Relaxed structures: AlAs0.75P0.25/In0.3125Al0.6875As0.625P0.375 on GaAs(001)

Each layer is strained to the substrate's lattice, and an alloy is one quasirandom cell.

A superlattice of the two layers (Al39As33In9P15), relaxed in r2SCAN:
96
Lattice="7.9917 0 0 0 7.9917 0 0 0 34.0721" pbc="T T T"
Al 0.02 0.007 0.68
Al 3.976 7.963 0.71
Al 4.019 4.015 0.811
Al 7.97 3.989 0.754
P 6.003 4.02 2.117
As 1.994 7.98 2.14
As 5.998 7.962 2.08
As 1.989 4.004 2.172
Al 5.994 2.03 3.436
Al 1.998 1.991 3.543
Al 5.965 5.958 3.503
Al 2.033 5.997 3.581
As 4.031 1.999 4.897
As 7.957 1.999 4.899
P 4.026 5.989 4.9
As 7.967 5.991 4.913
Al 7.936 0 6.305
Al 4.046 4.035 6.273
Al 7.942 3.994 6.312
Al 4.052 7.949 6.267
As 2.006 4 7.649
As 2.004 7.986 7.645
P 5.986 4.002 7.659
P 5.987 7.985 7.653
Al 5.99 1.993 8.969
Al 5.997 5.998 8.98
Al 2 2 9.053
Al 1.994 5.991 9.062
As 4.023 1.993 10.414
As 7.964 2.001 10.435
As 4.024 5.999 10.419
As 7.963 5.992 10.439
Al 4.013 0.004 11.829
Al 4.052 3.993 11.811
Al 7.933 4.001 11.865
Al 7.973 7.988 11.852
As 2.027 4.004 13.173
P 5.96 3.997 13.219
As 2.01 7.986 13.236
As 5.979 0.002 13.279
Al 2.022 2.028 14.598
Al 5.963 2.068 14.616
Al 5.923 5.928 14.618
Al 2.066 5.965 14.628
As 7.99 5.872 15.91
As 0.012 2.125 15.956
P 3.994 5.967 16.039
As 3.975 2.026 16.069
Al 3.978 7.94 17.392
In 0.018 7.975 17.398
Al 0.018 4.024 17.472
Al 3.975 4.051 17.482
P 6.009 4.004 18.736
P 1.978 4.097 18.834
As 5.895 0.002 18.852
As 2.096 7.89 18.937
In 1.967 2.064 20.37
In 6.033 2.076 20.372
Al 1.983 5.918 20.357
In 6.01 5.924 20.372
As 4.001 2.103 21.941
As 3.894 5.866 21.851
As 0.101 5.986 21.929
P 0.003 2.005 21.975
Al 0.014 0.044 23.321
Al 0.015 3.954 23.322
Al 3.985 4.009 23.385
In 3.984 7.958 23.381
As 1.991 3.98 24.768
As 6.004 3.993 24.751
As 1.878 0.016 24.89
As 6.113 0.01 24.87
Al 1.993 2.042 26.247
Al 5.998 2.043 26.249
Al 1.947 5.952 26.2
Al 6.047 5.956 26.202
P 0.012 2.131 27.545
P 0.004 5.859 27.53
P 3.981 2.023 27.589
As 3.994 5.981 27.57
Al 3.971 0.044 28.924
In 0.03 7.982 28.897
Al 0.013 4.005 28.988
Al 3.983 3.966 28.997
P 6.001 3.976 30.262
P 1.993 4.071 30.346
As 5.906 0.026 30.352
As 2.092 7.916 30.461
Al 2.013 5.912 31.847
In 1.966 2.073 31.918
In 6.031 2.065 31.915
In 5.974 5.932 31.851
As 3.895 5.945 33.399
As 0.095 5.964 33.363
P -0.001 2.024 33.504
As 4.001 2.032 33.506
